Relaxed structures: amorphous SiO2/HfO2 with an oxide layer of 75% Tb and 25% W

Each slab has the added oxide between SiO2 below and HfO2 above. Learned potentials melted, quenched and relaxed it. DFT then relaxed only its middle, for up to 12 steps.

A slab (Hf24O111Si24Tb6W2), relaxed in r2SCAN:
167
Lattice="10.5 0 0 0 10.5 0 0 0 30" pbc="T T F"
O 0.84 8.941 5.497
O 9.098 7.178 5.739
O 5.346 7.885 5.816
O 3.725 9.862 5.76
O 8.989 4.465 6.002
O 6.382 10.398 5.951
O 1.665 0.791 6.064
O 8.192 1.866 6.157
O 2.261 3.598 6.228
O 4.191 5.452 6.192
O 6.791 5.821 6.217
Si 2.143 9.735 6.201
Si 9.937 8.491 6.276
Si 5.168 9.394 6.384
O 8.937 9.77 6.366
Si 8.383 5.905 6.486
Si 5.375 6.476 6.615
Si 7.77 0.373 6.665
Si 1.586 2.216 6.826
Si 9.028 3.075 6.853
O 0.037 2.566 7.032
Si 2.922 4.879 7.02
O 1.899 6.135 7.259
O 2.336 8.826 7.562
O 10.449 7.977 7.731
Si 1.474 7.513 8.039
O 5.347 9.317 8.012
O 8.534 5.994 8.111
O 2.355 1.893 8.212
O 5.153 6.781 8.212
O 7.542 0.557 8.26
O 8.458 3.424 8.351
O 3.437 4.273 8.451
Si 5.214 8.133 9.127
Si 8.52 4.809 9.222
Si 2.932 2.97 9.266
O 9.578 9.773 9.626
Si 8.13 10.454 9.627
O 1.143 7.738 9.702
O 6.609 7.911 9.916
O 1.669 3.412 10.138
O 9.905 4.709 10.055
O 9.036 7.266 10.051
O 4.144 2.445 10.17
O 7.353 5.303 10.245
O 4.061 8.384 10.178
Si 10.197 8.323 10.262
Si 7.585 6.875 10.655
O 7.098 10.38 10.76
Si 0.62 4.253 11.016
O 3.656 0.215 11.301
Si 4.353 1.634 11.597
Si 3.862 9.125 11.666
O 8.655 1.444 11.832
O 1.404 5.398 11.825
O 10.055 8.498 11.92
O 5.953 1.577 11.983
O 0.141 3.165 12.125
O 7.73 7.106 12.237
O 2.575 8.456 12.335
Si 7.294 0.591 12.403
O 5.069 9.012 12.704
O 3.811 2.521 12.82
Si 9.259 2.612 12.803
Si 8.644 8.285 12.906
O 7.845 9.623 12.948
O 8.244 3.844 13.075
Tb 1.05 7.213 13.198
Tb 2.498 4.125 13.517
O 4.628 5.085 13.588
Tb 6.255 3.257 13.839
O 7.232 1.249 13.962
O 9.336 7.625 14.224
O 9.703 2.151 14.304
O 0.533 5.283 14.427
O 2.797 0.067 14.457
Tb 3.988 8.668 14.633
O 1.613 2.69 14.925
O 2.168 7.539 14.944
Si 4.574 5.364 15.191
O 9.316 10.097 15.181
Hf 9.692 4.064 15.294
O 3.101 4.851 15.587
W 8.463 0.991 15.707
W 2.411 1.277 15.683
O 4.93 6.828 15.739
O 7.863 3.092 15.802
O 5.607 4.261 15.766
O 8.444 5.631 15.767
Si 8.85 7.22 15.821
O 7.526 8.055 16.133
O 3.939 1.778 16.441
Tb 1.51 6.078 16.413
O 6.986 0.414 16.469
O 4.672 9.261 16.647
O 10.121 7.41 16.83
O 1.348 0.556 16.877
O 0.103 4.314 16.99
O 9.44 1.41 17.193
Hf 6.926 4.16 17.311
Hf 5.993 7.868 17.326
Tb 5.243 0.62 17.91
O 6.373 5.969 18.176
O 6.375 2.572 18.364
O 1.428 2.562 18.637
O 1.448 6.09 18.601
O 1.334 9.304 18.628
Hf 0.269 0.744 18.736
O 8.381 4.24 18.701
O 6.23 9.322 18.679
O 8.358 7.71 18.93
Hf 10.469 4.122 19.028
Hf 10.397 7.759 18.986
O 9.489 9.81 19.467
O 3.698 0.695 19.589
O 9.586 2.304 19.721
O 3.69 7.693 19.742
O 3.705 4.236 19.803
O 9.728 5.916 19.872
Hf 7.621 2.558 20.045
Hf 7.691 5.998 19.975
Hf 2.73 2.515 20.123
Hf 2.744 5.96 20.147
Hf 7.616 9.328 20.085
Hf 2.655 9.387 20.104
O 6.832 0.739 20.498
O 1.335 0.703 20.582
O 1.287 4.206 20.643
O 6.736 4.251 20.658
O 6.66 7.625 20.706
O 1.221 7.755 20.655
O 7.802 2.469 22.246
O 7.806 5.955 22.246
O 7.8 9.457 22.245
O 2.554 2.458 22.255
O 2.556 5.964 22.253
O 2.552 9.46 22.254
O 0.028 2.463 22.441
O 5.276 2.462 22.441
O 0.031 5.963 22.445
O 5.279 5.961 22.439
O 0.026 9.462 22.44
O 5.275 9.463 22.442
Hf 1.145 0.712 22.736
Hf 6.392 0.712 22.729
Hf 1.148 4.212 22.737
Hf 6.399 4.212 22.732
Hf 1.147 7.713 22.738
Hf 6.394 7.712 22.728
Hf 3.813 2.46 23.837
Hf 9.06 2.461 23.83
Hf 3.816 5.96 23.834
Hf 9.06 5.959 23.832
Hf 3.81 9.46 23.837
Hf 9.059 9.46 23.829
O 2.519 0.71 24.208
O 7.769 0.713 24.194
O 2.525 4.213 24.206
O 7.772 4.214 24.207
O 2.522 7.713 24.21
O 7.77 7.709 24.198
O 4.962 0.712 24.261
O 10.209 0.711 24.258
O 4.966 4.211 24.259
O 10.213 4.21 24.26
O 4.964 7.71 24.258
O 10.211 7.713 24.262

A slab (Hf24O111Si24Tb6W2), relaxed in r2SCAN:
167
Lattice="10.5 0 0 0 10.5 0 0 0 30" pbc="T T F"
O 9.739 0.756 5.381
O 1.187 9.284 5.511
O 9.006 8.667 5.709
O 8.738 3.546 5.808
O 8.251 6.157 5.793
Si 10.173 9.781 5.967
O 3.973 8.956 6.11
O 6.047 0.08 6.226
O 2.245 6.961 6.168
Si 9.345 2.083 6.292
O 5.645 2.652 6.318
O 3.972 4.904 6.317
O 6.487 8.022 6.379
Si 2.411 8.58 6.383
Si 8.047 7.609 6.506
Si 8.325 4.835 6.73
O 3.032 2.526 6.835
Si 5.438 9.182 6.785
Si 4.377 3.445 6.949
Si 6.451 1.424 7.03
O 0.265 2.458 6.958
Si 2.793 5.747 7.096
O 8.058 1.578 7.152
Si 1.647 2.975 7.59
O 1.712 4.614 7.568
O 6.914 4.845 7.576
O 10.213 9.863 7.588
O 9.506 5.06 7.842
O 2.159 9.079 7.919
O 8.411 7.379 8.115
O 3.34 6.514 8.409
O 5.422 9.258 8.429
O 4.755 3.789 8.509
O 0.404 7.352 8.512
Si 0.667 8.96 8.532
O 5.941 1.275 8.563
Si 9.608 6.411 8.741
O 1.731 2.239 9.019
Si 6.05 4.673 8.957
Si 5.943 10.38 9.448
O 5.483 5.973 9.734
O 7.106 3.92 9.92
Si 3.956 6.598 9.912
O 0.521 9.53 10.027
O 7.334 9.818 10.188
O 9.581 5.997 10.273
Si 1.768 2.567 10.596
O 3.95 8.044 10.579
O 0.671 3.788 10.789
O 3.066 5.662 10.922
O 5.222 10.405 10.993
O 8.389 1.95 11.126
O 3.246 2.773 11.112
O 1.134 1.273 11.339
Si 7.652 3.377 11.306
Si 10.24 4.969 11.327
Si 0.577 10.287 11.452
Si 6.656 9.787 11.684
O 8.854 4.36 11.988
O 9.638 10.373 12.189
O 0.725 5.88 12.274
O 6.514 3.307 12.45
Si 2.435 5.747 12.424
Tb 3.644 9.047 12.416
O 1.465 9.367 12.444
Si 8.63 1.106 12.529
O 6.357 8.412 12.526
O 7.217 0.304 12.777
Tb 4.268 2.988 12.936
O 2.743 7.165 13.162
O 8.825 7.388 13.22
O 2.81 4.488 13.288
O 3.661 0.863 13.487
O 6.579 5.96 13.63
Si 7.287 7.448 13.601
O 8.929 2.078 13.732
Tb 0.433 7.756 13.751
Tb 7.89 3.958 14.179
Si 3.215 0.549 15.001
O 0.54 5.878 15.001
O 4.96 4.263 15.126
O 6.935 7.82 15.174
O 1.592 0.553 15.331
O 9.547 9 15.382
Hf 5.506 6.147 15.477
O 3.911 9.684 15.455
O 7.007 2.946 15.811
O 1.539 8.458 15.763
O 9.448 3.874 15.868
O 3.585 1.807 16.017
W 0.361 4.84 16.414
O 4.001 6.948 16.352
W 0.33 9.746 16.399
O 1.904 3.86 16.465
Hf 5.195 2.901 16.626
O 10.236 0.964 16.789
O 6.727 5.881 17.001
Tb 8.382 7.543 17.079
Hf 3.235 8.577 17.076
O 6.103 1.212 17.299
Hf 1.693 1.912 17.278
Tb 8.466 2.216 17.263
O 10.217 6.046 17.552
O 1.851 10.241 17.757
O 10.229 8.88 17.908
O 0.251 3.137 18.193
O 4.895 3.948 18.322
O 7.488 9.015 18.415
O 4.608 9.347 18.436
O 7.658 3.708 18.656
O 2.877 2.162 18.84
Hf 6.215 0.086 18.868
O 2.465 7.913 18.872
Hf 6.408 5.341 18.971
O 8.058 1.08 19.245
O 8.013 6.563 19.321
Hf 0.944 9.517 19.643
O 5.125 6.63 19.742
O 0.632 0.94 19.858
O 5.628 1.579 20.143
Hf 4.207 3.031 20.093
Hf 4.098 8.256 20.121
Hf 0.741 2.862 20.181
Hf 7.606 2.654 20.333
Hf 7.849 8.245 20.273
O 9.591 9.106 20.625
O 9.445 3.572 20.738
O 2.452 3.883 20.747
O 6.03 4.106 20.708
O 6.038 9.24 20.68
O 2.568 9.498 20.804
O 0.719 2.768 22.39
O 4.244 2.769 22.392
O 7.732 2.766 22.395
O 0.734 8.019 22.388
O 4.254 8.02 22.385
O 7.744 8.017 22.39
O 0.735 0.046 22.581
O 4.239 0.048 22.579
O 7.738 0.048 22.588
O 0.736 5.294 22.588
O 4.242 5.295 22.589
O 7.738 5.297 22.594
Hf 2.486 4.188 22.872
Hf 5.989 4.182 22.881
Hf 9.484 4.182 22.879
Hf 2.488 9.437 22.865
Hf 5.99 9.433 22.869
Hf 9.485 9.432 22.872
Hf 0.731 1.52 23.973
Hf 4.236 1.518 23.974
Hf 7.734 1.519 23.981
Hf 0.74 6.771 23.974
Hf 4.245 6.773 23.973
Hf 7.742 6.773 23.98
O 2.478 2.818 24.34
O 2.495 8.071 24.337
O 5.995 8.069 24.349
O 2.485 0.378 24.391
O 5.981 0.373 24.396
O 9.486 0.373 24.398
O 5.983 2.816 24.358
O 9.477 2.816 24.356
O 2.491 5.631 24.397
O 5.989 5.628 24.405
O 9.493 5.626 24.402
O 9.49 8.069 24.351

A slab (Hf24O111Si24Tb6W2), relaxed in r2SCAN:
167
Lattice="10.5 0 0 0 10.5 0 0 0 29" pbc="T T F"
O 8.508 2.124 5.438
O 8 7.351 5.449
O 0.157 7.94 5.406
O 2.84 7.321 5.489
O 0.565 1.267 5.593
O 2.162 9.77 5.603
O 5.884 2.443 5.678
O 5.411 6.386 5.653
O 3.276 1.653 5.809
O 7.429 4.682 5.807
O 9.048 9.944 5.804
Si 1.643 8.293 5.986
Si 9.534 1 6.071
Si 7.337 3.072 6.112
Si 6.974 6.236 6.125
Si 9.2 8.319 6.055
Si 1.981 0.748 6.218
Si 3.934 6.487 6.348
Si 4.66 1.943 6.628
O 3.195 5.057 6.573
O 4.979 0.571 7.443
O 1.437 8.235 7.582
O 9.583 1.3 7.675
O 7.467 2.858 7.72
O 4.41 3.12 7.717
O 7.012 6.582 7.726
O 9.196 7.953 7.658
O 4.149 7.168 7.789
O 1.915 0.639 7.864
Si 3.121 4.091 7.861
O 1.792 3.168 7.993
O 7.395 0.229 8.29
Si 8.22 1.629 8.478
Si 5.835 0.018 8.696
Si 8.152 7.243 8.686
O 5.422 9.019 8.735
Si 1.863 1.843 8.955
O 3.45 4.897 9.25
Si 4.338 7.949 9.171
Si 1.368 8.402 9.196
O 8.603 5.934 9.553
O 7.726 8.329 9.745
O 2.92 8.562 9.655
O 3.227 1.537 9.758
O 0.469 9.654 9.767
O 0.72 7.164 10.049
O 0.723 1.689 10.071
O 8.454 1.793 10.065
O 5.652 0.681 10.163
O 5.029 7.301 10.464
O 4.946 3.164 10.664
Si 4.48 1.641 10.751
Si 3.791 4.319 10.751
Si 0.658 0.293 10.925
O 7.698 4.026 11.149
Si 8.259 5.531 11.071
O 2.4 3.807 11.325
Tb 8.257 9.627 11.26
Si 8.342 2.593 11.495
Si 0.174 7.114 11.607
O 4.497 5.302 11.818
O 9.759 5.683 11.773
O 7.089 6.386 11.843
Si 5.446 6.595 11.843
O 1.987 10.411 11.76
O 9.959 0.401 11.979
O 9.663 8.238 12.041
O 4.166 1.187 12.274
O 7.294 1.616 12.339
O 9.692 2.942 12.293
O 1.406 6.77 12.606
Tb 1.024 4.463 12.749
Si 2.771 0.676 12.964
O 6.916 9.569 13.05
O 5.108 7.318 13.245
Si 7.027 0.586 13.603
O 1.875 1.882 13.578
Tb 10.244 1.701 14.017
O 3.077 10.093 14.129
O 2.648 5.05 14.248
Tb 2.955 7.568 14.228
O 8.42 0.659 14.434
O 10.025 4.05 14.571
O 6.007 0.882 14.814
Tb 6.727 7.919 14.759
O 8.049 5.916 15.147
O 4.776 8.639 15.605
O 7.511 3.153 15.695
O 1.45 7.963 15.72
W 8.746 4.417 15.763
O 4.283 3.166 15.874
W 3.059 4.449 15.908
Tb 4.193 0.269 15.962
O 1.522 3.529 16.173
O 3.724 6.211 16.243
O 7.768 9.384 16.222
O 9.693 1.934 16.299
Hf 7.71 1.017 16.382
O 6.505 7.027 17.03
O 5.835 1.268 17.449
O 9.499 4.732 17.414
Hf 4.645 7.715 17.442
O 0.695 0.036 17.451
Hf 0.832 1.992 17.479
Hf 1.221 8.52 17.516
O 3.202 9.312 17.741
O 2.918 1.509 17.77
O 6.17 4.125 17.944
O 3.132 4.322 17.904
Hf 7.805 8.318 17.995
Hf 4.644 2.883 18.215
O 9.797 8.574 18.209
O 5.98 9.182 18.176
O 8.154 0.704 18.349
O 1.817 6.922 18.585
O 4.642 6.583 19.144
O 8.076 6.56 19.17
O 0.138 1.813 19.265
Hf 3.014 0.106 19.43
Hf 6.255 0.21 19.39
Hf 9.579 5.185 19.425
Hf 6.315 5.384 19.382
Hf 9.861 10.444 19.356
Hf 2.8 5.505 19.482
O 4.644 1.484 19.698
O 1.003 4.515 19.866
O 7.986 9.409 19.94
O 1.215 9.601 19.885
O 8.075 4.103 19.951
O 4.567 4.152 19.965
O 4.523 9.501 20.023
O 2.81 0.141 21.573
O 6.307 0.148 21.569
O 9.804 0.144 21.57
O 2.809 5.393 21.574
O 6.306 5.399 21.571
O 9.807 5.393 21.569
O 2.807 2.864 21.765
O 6.306 2.871 21.763
O 9.808 2.867 21.765
O 2.807 8.114 21.767
O 6.307 8.121 21.77
O 9.807 8.116 21.76
Hf 1.058 3.981 22.055
Hf 4.556 3.984 22.055
Hf 8.057 3.985 22.052
Hf 1.057 9.23 22.052
Hf 4.555 9.233 22.057
Hf 8.057 9.235 22.053
Hf 2.806 1.394 23.157
Hf 6.306 1.398 23.153
Hf 9.805 1.395 23.155
Hf 2.806 6.644 23.158
Hf 6.306 6.648 23.158
Hf 9.806 6.647 23.152
O 1.055 0.1 23.523
O 4.558 0.102 23.53
O 8.057 0.103 23.528
O 1.056 5.351 23.526
O 4.558 5.352 23.529
O 8.057 5.353 23.526
O 1.056 2.542 23.584
O 4.556 2.544 23.581
O 8.055 2.545 23.578
O 1.054 7.793 23.581
O 4.554 7.793 23.585
O 8.06 7.795 23.58

A slab (Hf24O111Si24Tb6W2), relaxed in r2SCAN:
167
Lattice="10.5 0 0 0 10.5 0 0 0 30" pbc="T T F"
O 2.934 7.616 5.208
O 2.021 5.082 5.362
O 2.283 10.496 5.576
O 10.009 3.853 5.727
O 4.697 5.555 5.766
Si 3.159 6.142 5.892
O 1.854 2.555 5.982
O 7.084 4.106 5.983
Si 2.674 8.983 6.09
Si 1.091 3.98 6.16
O 6.705 0.15 6.341
O 4.266 1.364 6.548
O 9.384 10.019 6.537
Si 2.622 1.268 6.56
Si 8.585 3.684 6.573
Si 6.032 5.204 6.656
O 4.204 9.258 6.668
Si 5.177 0.056 6.947
O 8.49 2.088 6.917
O 6.965 6.523 6.91
O 1.292 8.655 6.922
Si 8.154 0.487 7.068
O 9.471 7.399 7.14
Si 10.236 8.835 7.333
O 2.877 6.383 7.479
O 1.141 4.42 7.727
O 8.774 4.814 7.754
Si 8.352 6.4 7.772
O 2.164 1.002 8.12
O 5.543 4.683 8.13
Si 2.068 5.465 8.543
O 5.476 10.496 8.51
O 8.065 0.122 8.646
O 10.206 9.215 8.914
O 7.875 6.859 9.22
O 3.271 4.802 9.425
Si 4.83 5.307 9.478
O 1.043 6.27 9.503
Si 2.442 0.7 9.745
O 5.617 2.303 9.671
Si 9.031 9.985 9.784
Si 5.484 0.708 9.91
O 4.834 6.868 9.994
O 3.947 0.386 10.26
O 1.67 9.919 10.372
O 2.181 1.978 10.735
O 5.722 4.684 10.676
O 9.137 0.805 10.761
Si 8.177 7.222 10.751
O 8.529 8.806 10.772
Si 5.804 3.146 11.048
Si 0.449 6.329 11.013
O 6.559 0.372 11.086
O 9.338 6.156 11.173
Si 5.277 7.273 11.548
O 7.262 2.77 11.634
O 0.599 7.821 11.564
Si 7.844 1.225 11.731
O 6.891 7.058 11.688
O 4.979 8.882 11.755
Si 1.317 9.227 11.82
O 1.223 5.176 11.851
O 4.502 2.833 11.978
Si 3.11 2.03 12.103
O 4.553 6.472 12.729
O 2.601 8.674 12.677
O 0.558 10.257 12.748
O 3.509 0.614 12.806
Si 3.96 9.554 12.835
O 2.027 2.779 13.105
O 8.345 1.07 13.229
Si 1.287 4.288 13.203
O 10.287 3.811 13.626
Tb 10.372 1.394 13.825
O 2.151 5.055 14.329
O 4.411 9.148 14.331
Tb 3.673 6.894 14.578
O 8.853 9.197 14.8
O 4.434 2.944 14.952
O 6.375 1.057 15.288
Tb 9.395 4.887 15.44
O 7.058 3.871 15.563
Tb 6.205 9.217 15.57
O 0.095 6.8 15.797
O 5.456 7.086 15.807
O 0.688 1.019 15.902
O 8.145 6.776 15.942
W 5.827 2.596 15.984
Tb 2.622 3.614 16.119
W 9.21 8.291 16.228
O 0.381 3.562 16.32
O 2.8 5.723 16.844
O 2.847 8.71 16.938
O 3.233 1.549 17.1
Tb 6.56 5.742 17.143
O 0.27 8.959 17.057
Hf 1.872 0.067 17.181
O 4.853 4.14 17.244
Hf 1.471 7.178 17.256
O 8.395 1.226 17.437
O 7.993 9.063 17.354
O 8.597 4.396 17.528
O 5.411 9.72 17.529
Hf 10.018 2.229 17.584
O 5.879 1.868 17.786
Hf 7.049 0.208 18.519
O 0.68 0.884 18.628
O 2.537 3.527 18.669
O 0.226 6.447 18.714
Hf 3.769 5.206 18.783
O 5.184 6.703 18.811
Hf 4.13 8.713 18.787
Hf 4.15 2.034 18.942
O 7.742 6.541 19.034
O 2.666 7.092 18.96
O 2.912 10.311 19.098
O 10.3 3.397 19.191
Hf 9.226 5.159 19.236
O 5.083 3.748 19.841
O 6.252 9.082 19.826
O 5.385 1 20.189
O 8.043 0.303 20.254
O 0.72 8.739 20.326
Hf 1.375 3.453 20.447
Hf 6.448 7.223 20.419
Hf 1.227 0.131 20.53
Hf 1.365 6.922 20.53
O 2.838 5.192 20.641
O 2.827 1.877 20.662
O 3.813 8.344 20.797
O 8.135 4.562 20.884
O 0.168 5.236 20.973
O 0.261 1.815 21.19
Hf 6.378 3.783 21.507
Hf 6.513 10.495 21.562
O 5.541 5.8 21.662
O 7.993 7.088 21.921
O 7.256 2.106 22.114
O 5.952 8.475 22.272
O 2.425 10.284 22.27
O 2.06 3.64 22.396
O 2.279 6.899 22.41
O 10.436 10.259 22.394
Hf 3.636 1.648 22.532
O 10.322 7.118 22.648
Hf 9.242 1.505 22.685
O 4.685 3.466 22.685
Hf 3.579 5.26 22.71
Hf 9.275 5.327 22.65
Hf 3.867 8.684 22.719
O 9.931 3.423 22.889
O 4.863 0.108 22.957
Hf 8.938 8.627 23.055
O 7.935 10.421 23.053
O 7.366 4.84 23.43
Hf 6.493 6.704 23.509
O 4.497 6.851 23.77
Hf 1.243 10.357 23.983
Hf 1.067 3.472 24.09
Hf 1.182 7.01 24.109
O 2.455 1.689 24.195
O 2.536 8.736 24.349
O 10.451 1.507 24.377
O 2.448 5.115 24.418
O 10.472 5.298 24.43
O 7.768 7.831 24.46
O 0.009 8.768 24.534

A slab (Hf24O111Si24Tb6W2), relaxed in r2SCAN:
167
Lattice="10.5 0 0 0 10.5 0 0 0 30" pbc="T T F"
O 0.076 7.246 5.404
O 2.615 6.814 5.58
O 7.717 6.801 5.933
O 3.907 4.44 5.984
O 1.752 9.341 6.046
O 5.443 2.107 6.071
O 6.523 4.466 6.121
O 3.986 0.092 6.23
O 5.176 6.732 6.222
Si 1.427 7.761 6.155
Si 9.23 7.217 6.333
Si 3.738 6.014 6.412
O 6.92 10.473 6.416
Si 5.208 3.607 6.547
O 9.103 8.836 6.519
Si 5.449 0.635 6.75
Si 6.545 5.991 6.689
Si 2.524 10.424 6.977
O 1.488 1.186 7.203
Si 8.323 10.082 7.187
O 9.348 0.839 7.389
O 10.342 3.313 7.417
O 9.539 5.99 7.377
O 1.266 7.563 7.772
Si 0.108 1.765 7.898
O 3.376 6.123 7.997
O 5.057 3.62 8.164
Si 10.142 4.735 8.198
O 6.45 5.825 8.34
O 5.37 0.556 8.369
O 2.964 9.984 8.496
O 7.96 9.428 8.613
O 1.083 5.178 8.808
Si 2.001 6.512 8.768
Si 5.653 4.68 9.227
Si 4.172 0.146 9.375
O 0.442 1.76 9.427
O 9.368 4.377 9.596
O 6.858 3.715 9.733
O 3.535 1.411 10.13
O 7.139 0.969 10.214
O 2.198 7.125 10.245
Si 8.064 10.121 10.155
O 4.679 4.827 10.544
O 4.781 9.651 10.474
O 9.506 0.189 10.751
Si 6.943 2.482 10.757
Si 0.147 1.314 10.927
Si 9.454 3.934 11.151
O 7.64 8.962 11.178
O 8.282 2.885 11.531
O 1.466 0.759 11.648
Si 2.944 1.402 11.633
O 5.593 2.548 11.641
O 0.158 2.847 11.59
Si 4.572 3.802 11.873
Si 2.37 7.285 11.857
O 3.091 2.991 12.038
O 3.829 8.041 12.149
Si 4.513 9.514 12.06
O 9.76 5.118 12.171
O 1.27 8.243 12.546
O 3.724 0.337 12.587
O 2.545 5.907 12.647
Si 7.29 8.649 12.755
O 6.996 7.068 12.923
O 5.809 9.43 12.99
Tb 1.223 4.228 13.273
O 4.832 4.504 13.262
O 7.532 3.625 13.865
Tb 4.796 6.611 13.886
O 8.171 9.373 13.854
Tb 8.487 5.637 14.024
Si 1.205 8.415 14.208
O 0.579 9.898 14.522
O 1.854 2.762 14.742
O 2.765 8.308 14.745
O 5.697 1.618 14.782
O 0.229 7.295 14.819
O 10.256 4.491 14.925
W 6.362 3.334 15.181
O 6.319 5.39 15.214
O 9.698 1.68 15.291
O 5.892 8.066 15.4
Tb 6.699 10.171 15.385
Si 10.38 0.288 15.695
Tb 3.404 1.559 15.839
O 8.179 6.831 15.805
O 4.067 6.386 15.979
O 4.576 3.428 16.138
Hf 0.359 3.106 16.154
O 7.412 3.073 16.498
O 9.214 9.941 16.529
O 4.36 10.097 16.518
O 1.212 0.867 16.573
W 6.491 6.788 16.69
Hf 3.454 8.221 16.73
Tb 9.867 7.763 16.824
O 2.017 4.193 17.015
O 1.526 8.794 17.18
Hf 3.991 4.894 17.361
O 6.764 0.442 17.543
O 5.927 5.398 17.775
O 5.355 7.954 17.857
O 7.678 7.282 18.009
O 3.215 1.283 18.237
O 10.341 3.44 18.239
O 2.87 6.531 18.255
O 10.465 6.312 18.398
Hf 1.623 10.312 18.538
O 10.288 0.742 18.612
Hf 5.095 10.445 18.619
Hf 8.359 0.016 18.743
Hf 1.331 4.874 18.802
O 3.514 9.223 18.928
O 9.277 8.818 19.021
O 3.596 4.096 19.171
O 6.641 9.483 19.676
Hf 6.681 7.491 19.842
O 1.312 8.778 19.947
Hf 10.319 2.238 19.952
Hf 3.195 2.379 20.045
Hf 3.042 7.553 20.005
Hf 10.221 7.439 20.063
O 4.787 1.099 20.309
O 1.369 3.547 20.293
O 1.547 1.063 20.392
O 8.54 1.212 20.363
O 4.916 6.752 20.42
O 1.488 6.249 20.5
O 8.39 6.556 20.508
O 3.187 2.349 22.139
O 6.694 2.344 22.137
O 10.197 2.349 22.139
O 3.183 7.597 22.121
O 6.693 7.59 22.118
O 10.2 7.596 22.12
O 3.195 5.067 22.332
O 6.695 5.062 22.323
O 10.195 5.067 22.332
O 3.193 10.321 22.322
O 6.695 10.317 22.316
O 10.198 10.321 22.322
Hf 1.445 0.94 22.619
Hf 4.946 0.934 22.614
Hf 8.447 0.934 22.615
Hf 1.445 6.184 22.611
Hf 4.946 6.178 22.606
Hf 8.445 6.178 22.606
Hf 3.195 3.598 23.726
Hf 6.695 3.595 23.722
Hf 10.195 3.597 23.726
Hf 3.193 8.846 23.707
Hf 6.695 8.843 23.702
Hf 10.197 8.844 23.707
O 1.444 2.302 24.102
O 4.945 2.299 24.092
O 8.445 2.297 24.094
O 1.445 4.746 24.145
O 4.948 4.744 24.144
O 8.441 4.742 24.144
O 4.943 7.55 24.072
O 8.446 7.547 24.074
O 1.444 7.551 24.085
O 1.445 9.994 24.139
O 4.947 9.99 24.134
O 8.444 9.987 24.132
